Relaxed structures from a DFT study of W on Ru's site at the prismatic ⟨a⟩ edge dislocation in Ru (P63/mmc)

They can include metastable forms and reference structures, such as a clean host or a free molecule. Learned potentials proposed many of the starting structures, and made any amorphous part.

The defect in the dipole's cell (Ru647W), relaxed in PBEsol with the first 430 atoms held:
648
Lattice="36.5623 0 0 1.2785 27.9945 0 0 0 8.4954" pbc="T T T"
Ru 24.765 1.202 0.001
Ru 27.54 1.221 0.001
Ru 21.99 1.262 0.001
Ru 30.333 1.317 0.001
Ru 19.19 1.385 0.001
Ru 33.139 1.44 0.001
Ru 16.396 1.511 0.001
Ru 13.59 1.647 0.001
Ru 35.95 1.571 0.001
Ru 10.767 1.772 0.001
Ru 26.142 3.534 0.001
Ru 20.654 3.629 0.001
Ru 23.401 3.554 0.001
Ru 28.887 3.576 0.001
Ru 17.89 3.741 0.001
Ru 31.65 3.666 0.001
Ru 34.426 3.784 0.001
Ru 0.657 3.914 0.001
Ru 15.121 3.865 0.001
Ru 12.313 3.998 0.001
Ru 3.474 4.056 0.001
Ru 9.509 4.143 0.001
Ru 6.395 4.243 0.001
Ru 22.066 5.915 0.001
Ru 24.777 5.869 0.001
Ru 27.488 5.876 0.001
Ru 30.207 5.932 0.001
Ru 19.352 6 0.001
Ru 32.933 6.026 0.001
Ru 16.627 6.112 0.001
Ru 35.669 6.143 0.001
Ru 13.882 6.231 0.001
Ru 1.887 6.271 0.001
Ru 4.671 6.44 0
Ru 8.126 6.424 0.002
Ru 11.076 6.373 0.001
Ru 23.445 8.224 0.001
Ru 26.122 8.202 0.002
Ru 28.802 8.229 0.001
Ru 20.774 8.295 0.001
Ru 31.477 8.304 0.001
Ru 18.115 8.397 0.001
Ru 34.137 8.417 0.001
Ru 15.479 8.521 0.001
Ru 36.764 8.554 0.001
Ru 2.775 8.739 0.001
Ru 12.884 8.674 0.001
Ru 5.314 8.927 0
Ru 10.343 8.872 0.001
Ru 7.816 8.973 0
Ru 24.787 10.545 0.002
Ru 27.44 10.544 0.001
Ru 22.142 10.601 0.001
Ru 30.089 10.6 0.002
Ru 19.509 10.702 0.001
Ru 32.725 10.705 0.001
Ru 16.89 10.828 0.001
Ru 35.343 10.842 0.001
Ru 1.378 11.002 0.001
Ru 14.286 10.968 0.001
Ru 11.699 11.111 0
Ru 23.478 12.915 0.002
Ru 26.106 12.871 0.002
Ru 28.738 12.902 0.002
Ru 20.863 13.015 0.002
Ru 31.356 13.002 0.001
Ru 18.256 13.143 0.001
Ru 33.964 13.14 0.001
Ru 15.657 13.281 0.001
Ru 24.801 15.219 0.002
Ru 27.408 15.195 0.002
Ru 22.201 15.318 0.001
Ru 30.01 15.296 0.002
Ru 32.605 15.429 0.001
Ru 19.609 15.453 0.001
Ru 17.01 15.596 0.001
Ru 26.113 17.502 0.002
Ru 23.556 17.621 0.002
Ru 28.656 17.57 0.002
Ru 31.23 17.734 0.002
Ru 20.979 17.776 0.001
Ru 18.384 17.911 0.001
Ru 24.909 19.923 0.001
Ru 22.401 20.035 0.002
Ru 27.337 19.977 0.003
Ru 29.827 19.96 0.001
Ru 19.825 20.2 0.001
Ru 32.367 20.16 0.001
Ru 17.189 20.329 0.001
Ru 24.338 22.386 0.001
Ru 27.632 22.355 0.001
Ru 30.596 22.431 0.001
Ru 21.509 22.469 0.001
Ru 18.721 22.591 0.001
Ru 26.011 24.479 0.002
Ru 28.972 24.601 0.001
Ru 23.066 24.681 0.001
Ru 20.261 24.809 0.001
Ru 31.834 24.757 0.001
Ru 17.467 24.945 0.001
Ru 24.633 26.893 0.001
Ru 27.444 26.863 0.001
Ru 21.782 27.03 0.001
Ru 30.282 26.962 0.001
Ru 33.114 27.098 0.001
Ru 18.981 27.157 0.001
Ru 16.175 27.292 0.001
Ru 26.152 0.435 2.125
Ru 23.372 0.461 2.125
Ru 28.958 0.516 2.125
Ru 20.559 0.578 2.125
Ru 31.766 0.639 2.125
Ru 17.763 0.703 2.125
Ru 14.957 0.839 2.125
Ru 34.579 0.771 2.125
Ru 12.157 0.965 2.125
Ru 22.014 2.82 2.125
Ru 24.768 2.768 2.125
Ru 27.522 2.782 2.125
Ru 19.245 2.928 2.125
Ru 30.288 2.863 2.125
Ru 16.472 3.05 2.125
Ru 33.07 2.978 2.125
Ru 35.86 3.106 2.125
Ru 2.108 3.243 2.125
Ru 13.678 3.187 2.125
Ru 10.872 3.315 2.124
Ru 4.968 3.399 2.125
Ru 7.934 3.515 2.124
Ru 23.413 5.112 2.125
Ru 26.134 5.093 2.125
Ru 28.861 5.13 2.125
Ru 20.689 5.183 2.125
Ru 31.595 5.213 2.125
Ru 17.957 5.288 2.125
Ru 34.339 5.323 2.125
Ru 0.541 5.446 2.125
Ru 15.217 5.404 2.125
Ru 12.43 5.527 2.125
Ru 3.346 5.568 2.125
Ru 6.318 5.638 2.125
Ru 9.603 5.611 2.124
Ru 24.779 7.427 2.125
Ru 27.469 7.432 2.125
Ru 22.092 7.472 2.125
Ru 30.161 7.484 2.125
Ru 19.414 7.556 2.125
Ru 32.845 7.577 2.125
Ru 16.748 7.666 2.125
Ru 35.508 7.695 2.125
Ru 1.57 7.84 2.125
Ru 14.112 7.795 2.125
Ru 4.108 8.04 2.125
Ru 6.596 8.019 2.122
Ru 11.534 7.96 2.124
Ru 9.025 8.075 2.125
Ru 23.453 9.779 2.125
Ru 26.115 9.755 2.125
Ru 28.778 9.782 2.125
Ru 20.803 9.855 2.125
Ru 31.433 9.858 2.125
Ru 18.169 9.961 2.125
Ru 34.069 9.974 2.125
Ru 15.552 10.085 2.125
Ru 36.681 10.11 2.125
Ru 12.957 10.219 2.124
Ru 2.706 10.267 2.124
Ru 10.38 10.374 2.124
Ru 24.786 12.099 2.125
Ru 27.429 12.095 2.126
Ru 22.152 12.162 2.125
Ru 30.068 12.155 2.125
Ru 19.533 12.269 2.125
Ru 32.691 12.267 2.125
Ru 16.926 12.399 2.125
Ru 35.298 12.409 2.125
Ru 14.328 12.541 2.125
Ru 26.103 14.41 2.126
Ru 28.726 14.444 2.126
Ru 23.483 14.462 2.125
Ru 20.877 14.573 2.125
Ru 31.336 14.554 2.125
Ru 18.28 14.714 2.125
Ru 33.936 14.703 2.125
Ru 15.679 14.852 2.125
Ru 27.396 16.73 2.126
Ru 24.816 16.764 2.125
Ru 29.973 16.85 2.126
Ru 22.238 16.884 2.125
Ru 19.65 17.027 2.125
Ru 32.559 16.998 2.125
Ru 17.046 17.167 2.125
Ru 26.119 19.024 2.126
Ru 23.592 19.123 2.125
Ru 28.622 19.073 2.126
Ru 21.052 19.321 2.125
Ru 31.161 19.262 2.125
Ru 18.457 19.474 2.125
Ru 22.864 21.622 2.125
Ru 25.816 21.575 2.124
Ru 29.276 21.558 2.126
Ru 32.054 21.729 2.125
Ru 20.056 21.765 2.125
Ru 17.312 21.883 2.125
Ru 27.551 23.753 2.124
Ru 24.431 23.853 2.125
Ru 30.466 23.945 2.125
Ru 21.627 23.997 2.125
Ru 18.818 24.131 2.125
Ru 26.044 26.086 2.125
Ru 23.173 26.223 2.125
Ru 28.871 26.155 2.125
Ru 20.35 26.348 2.125
Ru 31.738 26.294 2.125
Ru 17.544 26.485 2.125
Ru 24.765 1.202 4.249
Ru 27.54 1.221 4.249
Ru 21.99 1.262 4.249
Ru 30.333 1.317 4.249
Ru 19.19 1.385 4.249
Ru 33.139 1.44 4.249
Ru 16.396 1.511 4.249
Ru 13.59 1.647 4.249
Ru 35.95 1.571 4.249
Ru 10.767 1.772 4.249
Ru 26.142 3.534 4.249
Ru 20.654 3.629 4.249
Ru 23.401 3.554 4.249
Ru 28.887 3.576 4.249
Ru 17.89 3.741 4.249
Ru 31.65 3.666 4.249
Ru 34.426 3.784 4.249
Ru 0.657 3.914 4.249
Ru 15.121 3.864 4.249
Ru 12.313 3.998 4.249
Ru 3.474 4.056 4.248
Ru 9.509 4.143 4.249
Ru 6.395 4.243 4.249
Ru 22.066 5.915 4.249
Ru 24.777 5.869 4.249
Ru 27.488 5.876 4.249
Ru 30.207 5.932 4.249
Ru 19.352 6 4.249
Ru 32.933 6.026 4.249
Ru 16.627 6.112 4.249
Ru 35.669 6.143 4.249
Ru 13.882 6.231 4.248
Ru 1.887 6.271 4.248
Ru 4.671 6.439 4.248
Ru 8.126 6.424 4.25
Ru 11.076 6.373 4.249
Ru 23.445 8.224 4.249
Ru 26.122 8.202 4.249
Ru 28.802 8.229 4.249
Ru 20.774 8.295 4.249
Ru 31.477 8.304 4.249
Ru 18.115 8.397 4.249
Ru 34.137 8.417 4.249
Ru 15.479 8.521 4.249
Ru 36.764 8.554 4.249
Ru 2.775 8.739 4.248
Ru 12.884 8.674 4.248
Ru 5.314 8.927 4.248
Ru 10.343 8.872 4.249
Ru 7.816 8.973 4.247
Ru 24.787 10.545 4.249
Ru 27.44 10.544 4.249
Ru 22.142 10.601 4.249
Ru 30.089 10.6 4.249
Ru 19.509 10.702 4.249
Ru 32.725 10.705 4.249
Ru 16.89 10.828 4.249
Ru 35.343 10.842 4.249
Ru 1.378 11.002 4.248
Ru 14.286 10.968 4.249
Ru 11.699 11.111 4.248
Ru 23.478 12.915 4.249
Ru 26.106 12.871 4.249
Ru 28.738 12.902 4.249
Ru 20.863 13.015 4.249
Ru 31.356 13.002 4.249
Ru 18.256 13.143 4.249
Ru 33.964 13.14 4.249
Ru 15.657 13.281 4.249
Ru 24.801 15.219 4.25
Ru 27.408 15.195 4.249
Ru 22.201 15.318 4.249
Ru 30.01 15.296 4.249
Ru 32.605 15.429 4.249
Ru 19.609 15.453 4.249
Ru 17.01 15.596 4.249
Ru 26.113 17.502 4.25
Ru 23.556 17.621 4.249
Ru 28.656 17.57 4.25
Ru 31.23 17.734 4.249
Ru 20.979 17.776 4.249
Ru 18.384 17.911 4.249
Ru 24.909 19.923 4.249
Ru 22.401 20.035 4.249
Ru 29.827 19.96 4.249
Ru 19.825 20.2 4.249
Ru 32.367 20.16 4.249
Ru 17.189 20.329 4.249
Ru 24.338 22.386 4.249
Ru 27.632 22.355 4.248
Ru 30.596 22.431 4.249
Ru 21.509 22.469 4.249
Ru 18.721 22.591 4.249
Ru 26.011 24.479 4.25
Ru 28.972 24.601 4.249
Ru 23.066 24.681 4.249
Ru 20.261 24.809 4.249
Ru 31.834 24.757 4.249
Ru 17.467 24.945 4.249
Ru 24.633 26.893 4.249
Ru 27.444 26.863 4.249
Ru 21.782 27.03 4.249
Ru 30.282 26.962 4.249
Ru 33.114 27.098 4.249
Ru 18.981 27.157 4.249
Ru 16.175 27.292 4.249
Ru 27.337 19.977 4.251
Ru 26.152 0.435 6.373
Ru 23.372 0.461 6.373
Ru 28.958 0.516 6.373
Ru 20.559 0.578 6.373
Ru 31.766 0.639 6.373
Ru 17.763 0.703 6.373
Ru 14.957 0.839 6.372
Ru 34.579 0.771 6.373
Ru 12.157 0.965 6.373
Ru 22.014 2.82 6.373
Ru 24.768 2.768 6.373
Ru 27.522 2.782 6.373
Ru 19.245 2.928 6.373
Ru 30.288 2.863 6.373
Ru 16.472 3.05 6.373
Ru 33.07 2.978 6.373
Ru 35.86 3.106 6.372
Ru 2.108 3.243 6.372
Ru 13.678 3.187 6.373
Ru 10.872 3.315 6.372
Ru 4.968 3.399 6.372
Ru 7.934 3.515 6.372
Ru 23.413 5.112 6.373
Ru 26.134 5.093 6.373
Ru 28.861 5.13 6.373
Ru 20.689 5.183 6.373
Ru 31.595 5.213 6.373
Ru 17.957 5.288 6.373
Ru 34.339 5.323 6.372
Ru 0.541 5.446 6.372
Ru 15.217 5.404 6.373
Ru 12.43 5.527 6.373
Ru 3.346 5.568 6.373
Ru 6.318 5.638 6.373
Ru 9.602 5.611 6.372
Ru 24.779 7.427 6.373
Ru 27.469 7.432 6.373
Ru 22.092 7.472 6.373
Ru 30.161 7.484 6.373
Ru 19.414 7.556 6.373
Ru 32.845 7.577 6.372
Ru 16.748 7.666 6.373
Ru 35.508 7.695 6.373
Ru 1.57 7.84 6.373
Ru 14.112 7.795 6.372
Ru 4.108 8.04 6.372
Ru 6.596 8.019 6.37
Ru 11.534 7.96 6.372
Ru 9.025 8.075 6.372
Ru 23.453 9.779 6.373
Ru 26.115 9.755 6.373
Ru 28.778 9.782 6.373
Ru 20.803 9.855 6.373
Ru 31.433 9.858 6.373
Ru 18.169 9.961 6.373
Ru 34.069 9.974 6.373
Ru 15.552 10.085 6.372
Ru 36.681 10.11 6.372
Ru 12.957 10.219 6.372
Ru 2.706 10.267 6.372
Ru 10.38 10.374 6.372
Ru 24.786 12.099 6.373
Ru 27.429 12.095 6.373
Ru 22.152 12.162 6.373
Ru 30.068 12.155 6.373
Ru 19.533 12.269 6.373
Ru 32.691 12.267 6.373
Ru 16.926 12.399 6.372
Ru 35.298 12.409 6.372
Ru 14.328 12.541 6.372
Ru 26.103 14.41 6.373
Ru 28.726 14.444 6.373
Ru 23.483 14.462 6.373
Ru 20.877 14.573 6.373
Ru 31.336 14.554 6.373
Ru 18.28 14.714 6.372
Ru 33.936 14.703 6.373
Ru 15.679 14.852 6.372
Ru 27.396 16.73 6.373
Ru 24.816 16.764 6.373
Ru 29.973 16.85 6.373
Ru 22.238 16.884 6.373
Ru 19.65 17.027 6.373
Ru 32.559 16.998 6.373
Ru 17.046 17.167 6.372
Ru 26.119 19.024 6.374
Ru 23.592 19.123 6.373
Ru 28.622 19.073 6.373
Ru 21.052 19.321 6.373
Ru 31.161 19.262 6.373
Ru 18.457 19.474 6.373
Ru 22.864 21.622 6.372
Ru 25.816 21.575 6.371
Ru 29.276 21.558 6.373
Ru 32.054 21.729 6.372
Ru 20.056 21.765 6.373
Ru 17.312 21.883 6.372
Ru 27.551 23.753 6.372
Ru 24.431 23.853 6.372
Ru 30.466 23.945 6.373
Ru 21.627 23.997 6.372
Ru 18.818 24.131 6.372
Ru 26.044 26.086 6.373
Ru 23.173 26.223 6.373
Ru 28.871 26.155 6.373
Ru 20.35 26.348 6.372
Ru 31.738 26.294 6.373
Ru 17.544 26.485 6.372
Ru 2.203 1.706 0.001
Ru 5.069 1.845 0.001
Ru 7.898 1.91 0.001
Ru 3.964 11.149 0
Ru 9.12 11.23 0.001
Ru 6.54 11.266 0
Ru 36.562 13.295 0.001
Ru 2.6 13.445 0.001
Ru 13.06 13.421 0.001
Ru 10.454 13.533 0.001
Ru 5.21 13.552 0.001
Ru 7.834 13.585 0.001
Ru 35.199 15.589 0.001
Ru 1.245 15.731 0.001
Ru 14.404 15.725 0.001
Ru 3.866 15.838 0.002
Ru 11.785 15.833 0.001
Ru 6.507 15.899 0.001
Ru 9.153 15.892 0.001
Ru 33.816 17.889 0.001
Ru 15.769 18.034 0.001
Ru 36.429 18.024 0.002
Ru 2.503 18.138 0.002
Ru 13.134 18.14 0.001
Ru 5.162 18.204 0.002
Ru 7.818 18.229 0.002
Ru 10.484 18.215 0.001
Ru 34.99 20.303 0.002
Ru 1.087 20.421 0.002
Ru 14.525 20.439 0.001
Ru 3.768 20.522 0.002
Ru 11.85 20.523 0.002
Ru 6.467 20.565 0.002
Ru 9.165 20.579 0.002
Ru 33.397 22.553 0.002
Ru 15.983 22.707 0.001
Ru 36.16 22.677 0.002
Ru 2.34 22.786 0.002
Ru 13.251 22.813 0.002
Ru 5.062 22.868 0.002
Ru 7.818 22.905 0.002
Ru 10.528 22.884 0.002
Ru 34.64 24.894 0.002
Ru 37.43 25.022 0.002
Ru 3.647 25.139 0.002
Ru 14.695 25.067 0.001
Ru 6.416 25.216 0.002
Ru 9.174 25.232 0.002
Ru 11.926 25.176 0.002
Ru 35.922 27.229 0.001
Ru 2.172 27.361 0.002
Ru 13.381 27.418 0.001
Ru 4.982 27.483 0.002
Ru 10.569 27.535 0.001
Ru 7.786 27.562 0.002
Ru 0.826 0.902 2.125
Ru 3.659 1.038 2.125
Ru 6.496 1.136 2.125
Ru 9.308 1.102 2.125
Ru 5.28 10.429 2.124
Ru 7.823 10.494 2.124
Ru 1.331 12.57 2.125
Ru 3.926 12.703 2.124
Ru 11.735 12.677 2.125
Ru 6.529 12.801 2.124
Ru 9.136 12.776 2.124
Ru 36.532 14.858 2.125
Ru 2.577 14.993 2.124
Ru 13.074 14.979 2.124
Ru 5.197 15.092 2.125
Ru 7.831 15.123 2.126
Ru 10.461 15.077 2.124
Ru 35.155 17.155 2.125
Ru 1.21 17.293 2.126
Ru 14.429 17.292 2.124
Ru 3.845 17.394 2.125
Ru 9.151 17.446 2.124
Ru 11.795 17.394 2.126
Ru 6.496 17.453 2.126
Ru 33.734 19.445 2.126
Ru 15.822 19.598 2.125
Ru 36.358 19.58 2.125
Ru 2.455 19.693 2.125
Ru 13.167 19.698 2.125
Ru 5.126 19.762 2.116
Ru 7.823 19.789 2.115
Ru 10.496 19.771 2.125
Ru 34.831 21.856 2.125
Ru 1.002 21.972 2.126
Ru 14.587 21.995 2.124
Ru 3.73 22.065 2.126
Ru 6.449 22.132 2.116
Ru 9.16 22.126 2.126
Ru 11.875 22.08 2.126
Ru 33.283 24.086 2.125
Ru 36.073 24.216 2.125
Ru 2.286 24.334 2.126
Ru 16.05 24.254 2.125
Ru 5.047 24.426 2.125
Ru 10.54 24.444 2.126
Ru 13.287 24.367 2.125
Ru 7.8 24.467 2.125
Ru 34.552 26.429 2.125
Ru 14.749 26.61 2.125
Ru 37.362 26.559 2.125
Ru 3.604 26.686 2.125
Ru 11.95 26.733 2.125
Ru 6.399 26.777 2.126
Ru 9.175 26.799 2.125
Ru 2.203 1.706 4.249
Ru 5.069 1.845 4.249
Ru 7.897 1.91 4.249
Ru 3.964 11.149 4.248
Ru 9.12 11.231 4.248
Ru 6.541 11.266 4.248
Ru 36.562 13.296 4.249
Ru 2.601 13.447 4.249
Ru 13.059 13.422 4.248
Ru 5.21 13.55 4.248
Ru 10.453 13.535 4.249
Ru 7.834 13.583 4.248
Ru 35.199 15.589 4.249
Ru 1.243 15.729 4.249
Ru 14.404 15.725 4.249
Ru 3.864 15.836 4.25
Ru 11.787 15.83 4.249
Ru 6.507 15.9 4.249
Ru 9.155 15.89 4.249
Ru 33.816 17.888 4.249
Ru 15.768 18.033 4.249
Ru 36.427 18.023 4.249
Ru 2.502 18.139 4.25
Ru 13.136 18.139 4.249
Ru 5.158 18.199 4.25
Ru 7.821 18.226 4.249
Ru 10.485 18.215 4.249
Ru 34.992 20.303 4.249
Ru 1.084 20.42 4.25
Ru 14.522 20.439 4.249
Ru 11.853 20.521 4.25
W 6.468 20.569 4.25
Ru 9.171 20.577 4.25
Ru 33.399 22.553 4.249
Ru 15.982 22.707 4.249
Ru 36.157 22.678 4.25
Ru 2.342 22.786 4.25
Ru 13.254 22.813 4.249
Ru 10.526 22.884 4.25
Ru 34.641 24.894 4.249
Ru 37.427 25.023 4.25
Ru 3.646 25.143 4.25
Ru 14.695 25.067 4.249
Ru 6.416 25.216 4.25
Ru 9.174 25.236 4.25
Ru 11.928 25.177 4.249
Ru 35.923 27.229 4.249
Ru 2.174 27.359 4.249
Ru 13.38 27.418 4.249
Ru 4.981 27.485 4.249
Ru 10.567 27.533 4.249
Ru 7.787 27.565 4.249
Ru 3.762 20.521 4.25
Ru 5.06 22.875 4.25
Ru 7.82 22.911 4.25
Ru 0.826 0.902 6.373
Ru 3.659 1.038 6.373
Ru 6.496 1.136 6.373
Ru 9.308 1.102 6.372
Ru 5.28 10.429 6.372
Ru 7.823 10.494 6.372
Ru 1.331 12.57 6.372
Ru 3.926 12.703 6.373
Ru 11.735 12.677 6.372
Ru 6.529 12.801 6.372
Ru 9.136 12.776 6.373
Ru 36.533 14.858 6.373
Ru 2.577 14.993 6.373
Ru 13.074 14.979 6.373
Ru 5.197 15.092 6.372
Ru 7.831 15.123 6.372
Ru 10.46 15.077 6.373
Ru 35.155 17.155 6.373
Ru 1.21 17.293 6.373
Ru 14.429 17.292 6.373
Ru 3.845 17.393 6.374
Ru 9.151 17.446 6.373
Ru 11.795 17.394 6.373
Ru 6.497 17.453 6.373
Ru 33.734 19.445 6.373
Ru 15.822 19.598 6.372
Ru 36.358 19.58 6.374
Ru 2.456 19.693 6.374
Ru 13.167 19.698 6.374
Ru 5.127 19.762 6.385
Ru 7.823 19.788 6.384
Ru 10.497 19.77 6.374
Ru 34.831 21.856 6.374
Ru 1.002 21.972 6.373
Ru 14.587 21.995 6.374
Ru 3.73 22.064 6.374
Ru 6.449 22.131 6.385
Ru 9.16 22.125 6.374
Ru 11.875 22.08 6.373
Ru 33.283 24.086 6.373
Ru 36.073 24.216 6.373
Ru 2.286 24.334 6.373
Ru 16.049 24.254 6.373
Ru 5.048 24.425 6.374
Ru 10.54 24.444 6.373
Ru 13.287 24.367 6.373
Ru 7.8 24.467 6.375
Ru 34.552 26.429 6.373
Ru 14.749 26.61 6.373
Ru 37.362 26.559 6.374
Ru 3.604 26.686 6.374
Ru 11.95 26.734 6.374
Ru 6.399 26.777 6.373
Ru 9.175 26.798 6.374

The defect in the perfect supercell (Ru255W), relaxed in PBEsol with the first 38 atoms held:
256
Lattice="21.528 0 0 10.764 18.6438 0 0 0 8.4954" pbc="T T T"
Ru 10.762 1.553 0
Ru 10.762 6.214 0
Ru 9.417 8.544 0
Ru 12.108 8.544 0
Ru 16.144 10.874 0
Ru 26.908 10.874 0
Ru 20.181 13.205 0
Ru 22.872 13.205 0
Ru 21.526 15.535 0
Ru 10.766 3.108 2.124
Ru 10.766 7.769 2.124
Ru 6.729 10.1 2.124
Ru 14.802 10.1 2.124
Ru 18.839 12.43 2.124
Ru 21.53 12.43 2.124
Ru 24.221 12.43 2.124
Ru 20.184 14.761 2.124
Ru 22.875 14.761 2.124
Ru 21.53 17.091 2.124
Ru 10.762 1.553 4.248
Ru 10.762 6.214 4.248
Ru 9.417 8.544 4.248
Ru 12.108 8.544 4.248
Ru 16.144 10.874 4.248
Ru 26.908 10.874 4.248
Ru 20.181 13.205 4.248
Ru 22.872 13.205 4.248
Ru 21.526 15.535 4.248
Ru 10.766 3.108 6.372
Ru 10.766 7.769 6.372
Ru 6.729 10.1 6.372
Ru 14.802 10.1 6.372
Ru 18.839 12.43 6.372
Ru 21.53 12.43 6.372
Ru 24.221 12.43 6.372
Ru 20.184 14.761 6.372
Ru 22.875 14.761 6.372
Ru 21.53 17.091 6.372
Ru 5.388 1.551 -0.001
Ru 8.07 1.553 0
Ru 13.453 1.552 0
Ru 16.135 1.55 0
Ru 18.819 1.559 -0.001
W 21.524 1.552 0
Ru 6.729 3.885 0
Ru 9.417 3.883 0
Ru 12.107 3.883 0
Ru 14.795 3.884 0
Ru 17.487 3.883 0
Ru 20.166 3.89 0.001
Ru 5.383 6.216 0
Ru 8.072 6.214 0
Ru 13.452 6.214 0
Ru 16.14 6.215 0
Ru 18.831 6.222 0
Ru 21.526 6.215 0
Ru 24.22 6.222 -0.001
Ru 6.726 8.545 0
Ru 14.798 8.544 0
Ru 17.49 8.543 0
Ru 20.18 8.547 0
Ru 22.872 8.547 0
Ru 25.562 8.543 0
Ru 8.07 10.874 0
Ru 10.762 10.873 0
Ru 13.453 10.874 0
Ru 18.835 10.874 0
Ru 21.526 10.875 0
Ru 24.216 10.874 0
Ru 9.416 13.201 0
Ru 12.107 13.201 0
Ru 14.798 13.205 0
Ru 17.49 13.205 0
Ru 25.562 13.205 0
Ru 28.253 13.205 0
Ru 10.761 15.533 -0.001
Ru 13.458 15.529 -0.001
Ru 16.146 15.534 0
Ru 18.836 15.535 0
Ru 24.216 15.535 0
Ru 26.905 15.533 0
Ru 29.593 15.529 0
Ru 12.107 17.851 0
Ru 14.799 17.866 -0.001
Ru 17.492 17.865 -0.001
Ru 20.18 17.865 0
Ru 22.871 17.865 0
Ru 25.559 17.864 0
Ru 28.251 17.864 0
Ru 1.357 0.774 2.134
Ru 4.043 0.778 2.124
Ru 6.734 0.777 2.124
Ru 9.42 0.778 2.124
Ru 12.111 0.778 2.124
Ru 14.798 0.777 2.125
Ru 17.488 0.777 2.125
Ru 20.176 0.773 2.133
Ru 2.694 3.109 2.123
Ru 5.387 3.109 2.123
Ru 8.076 3.109 2.124
Ru 13.456 3.108 2.125
Ru 16.145 3.108 2.124
Ru 18.839 3.107 2.124
Ru 21.531 3.118 2.134
Ru 4.041 5.441 2.123
Ru 6.731 5.44 2.123
Ru 9.421 5.439 2.124
Ru 12.111 5.439 2.124
Ru 14.801 5.439 2.124
Ru 17.492 5.441 2.123
Ru 20.182 5.443 2.125
Ru 22.878 5.443 2.124
Ru 5.385 7.77 2.124
Ru 8.076 7.77 2.124
Ru 13.456 7.769 2.124
Ru 16.147 7.77 2.124
Ru 18.838 7.773 2.124
Ru 21.53 7.769 2.123
Ru 24.223 7.774 2.124
Ru 9.421 10.099 2.124
Ru 12.111 10.099 2.124
Ru 17.493 10.1 2.124
Ru 20.185 10.101 2.124
Ru 22.875 10.101 2.124
Ru 25.567 10.099 2.124
Ru 8.075 12.429 2.124
Ru 10.766 12.429 2.124
Ru 13.457 12.43 2.124
Ru 16.148 12.43 2.124
Ru 26.912 12.43 2.124
Ru 9.419 14.758 2.123
Ru 12.112 14.759 2.122
Ru 14.805 14.758 2.124
Ru 17.495 14.76 2.124
Ru 25.564 14.76 2.124
Ru 28.254 14.757 2.124
Ru 10.765 17.092 2.123
Ru 13.459 17.087 2.124
Ru 16.148 17.091 2.123
Ru 18.84 17.09 2.124
Ru 24.219 17.09 2.124
Ru 26.911 17.091 2.123
Ru 29.6 17.087 2.124
Ru 2.697 1.563 4.247
Ru 5.385 1.553 4.247
Ru 8.072 1.553 4.247
Ru 13.451 1.552 4.248
Ru 16.139 1.552 4.248
Ru 18.826 1.562 4.247
Ru 21.526 1.553 4.247
Ru 4.037 3.885 4.247
Ru 6.727 3.884 4.247
Ru 9.418 3.884 4.248
Ru 12.106 3.883 4.248
Ru 14.797 3.884 4.248
Ru 17.487 3.884 4.248
Ru 20.168 3.884 4.247
Ru 22.885 3.885 4.248
Ru 5.382 6.214 4.248
Ru 8.072 6.214 4.248
Ru 13.452 6.214 4.248
Ru 16.143 6.214 4.248
Ru 18.832 6.217 4.248
Ru 21.526 6.214 4.247
Ru 24.22 6.218 4.247
Ru 6.727 8.545 4.248
Ru 14.798 8.544 4.248
Ru 17.489 8.545 4.248
Ru 20.181 8.544 4.248
Ru 22.871 8.544 4.247
Ru 25.563 8.545 4.248
Ru 8.071 10.873 4.248
Ru 10.762 10.873 4.248
Ru 13.453 10.873 4.248
Ru 18.835 10.875 4.248
Ru 21.526 10.875 4.248
Ru 24.217 10.875 4.248
Ru 9.416 13.203 4.247
Ru 12.107 13.204 4.247
Ru 14.799 13.204 4.247
Ru 17.49 13.204 4.248
Ru 25.562 13.204 4.248
Ru 28.252 13.203 4.248
Ru 10.762 15.532 4.247
Ru 13.455 15.531 4.247
Ru 16.144 15.536 4.247
Ru 18.836 15.535 4.248
Ru 24.216 15.535 4.248
Ru 26.907 15.535 4.247
Ru 29.596 15.531 4.247
Ru 12.103 17.854 4.247
Ru 14.799 17.866 4.247
Ru 17.49 17.865 4.247
Ru 20.181 17.866 4.248
Ru 22.87 17.866 4.248
Ru 25.562 17.865 4.248
Ru 28.252 17.865 4.247
Ru 30.948 17.854 4.247
Ru 1.357 0.773 6.36
Ru 4.043 0.778 6.369
Ru 6.734 0.777 6.371
Ru 9.42 0.778 6.372
Ru 12.112 0.778 6.372
Ru 14.798 0.777 6.371
Ru 17.488 0.777 6.371
Ru 20.176 0.774 6.361
Ru 2.693 3.109 6.371
Ru 5.387 3.109 6.372
Ru 8.076 3.109 6.371
Ru 13.456 3.108 6.371
Ru 16.145 3.108 6.372
Ru 18.839 3.108 6.372
Ru 21.53 3.12 6.36
Ru 4.04 5.442 6.372
Ru 6.731 5.44 6.372
Ru 9.421 5.439 6.372
Ru 12.111 5.439 6.372
Ru 14.801 5.439 6.372
Ru 17.492 5.441 6.372
Ru 20.182 5.443 6.372
Ru 22.878 5.444 6.369
Ru 5.385 7.77 6.371
Ru 8.076 7.77 6.372
Ru 13.457 7.769 6.372
Ru 16.147 7.77 6.372
Ru 18.838 7.773 6.371
Ru 21.53 7.769 6.372
Ru 24.222 7.774 6.371
Ru 9.421 10.099 6.372
Ru 12.111 10.099 6.372
Ru 17.493 10.1 6.372
Ru 20.185 10.101 6.372
Ru 22.875 10.101 6.371
Ru 25.566 10.1 6.372
Ru 8.075 12.43 6.371
Ru 10.766 12.429 6.372
Ru 13.457 12.43 6.371
Ru 16.148 12.43 6.372
Ru 26.912 12.43 6.372
Ru 9.419 14.758 6.372
Ru 12.112 14.758 6.372
Ru 14.805 14.758 6.37
Ru 17.495 14.76 6.371
Ru 25.565 14.76 6.371
Ru 28.254 14.757 6.371
Ru 10.766 17.092 6.371
Ru 13.459 17.088 6.371
Ru 16.148 17.091 6.372
Ru 18.84 17.09 6.371
Ru 24.219 17.09 6.371
Ru 26.911 17.091 6.372
Ru 29.6 17.087 6.37
Ru 2.703 1.562 8.494
Ru 4.037 3.885 8.494
Ru 22.886 3.892 8.495
Ru 30.942 17.849 8.494
